Relaxed point defects in GeSi5N8 (P-1)

Each is one defect in a periodic cell, named by the atoms that it adds and removes. Nearby atoms may have rearranged, and its site needn't be the most stable one. Unless it was free, the lattice is the bulk crystal's, which may come from another functional.

One interstitial He atom (Ge2HeN16Si10), relaxed in r2SCAN with the lattice free:
29
Lattice="0.0015 5.8596 0.0002 -3.8207 -0.0008 6.6645 7.6923 -5.8576 -0.01" pbc="T T T"
He 0.002 3.705 0.028
N 2.477 3.668 0.248
N 2.445 0.734 0.314
Si 2.439 -0.74 1.22
Si 2.488 2.212 1.219
Si 5.478 -3.655 1.57
Ge 5.472 -0.73 1.592
N 6.357 -5.056 2.058
N 6.342 -2.26 2.078
N 1.014 -0.742 2.22
N 1.08 2.214 2.244
N 3.881 -3.656 2.251
N 3.784 -0.733 2.292
Si 0.268 0.75 2.729
Si 0.241 3.652 2.768
Si 3.645 -3.643 3.971
Si 3.62 -0.743 4.001
N 2.784 -2.204 4.449
N 0.109 0.747 4.446
N 2.87 0.747 4.502
N 0.01 3.658 4.489
N -2.481 2.269 4.718
N -2.476 5.061 4.696
Ge -1.585 0.737 5.152
Si -1.583 3.663 5.175
Si 1.407 -2.203 5.514
Si 1.462 0.748 5.518
N 1.468 -0.729 6.425
N 1.467 -3.656 6.491
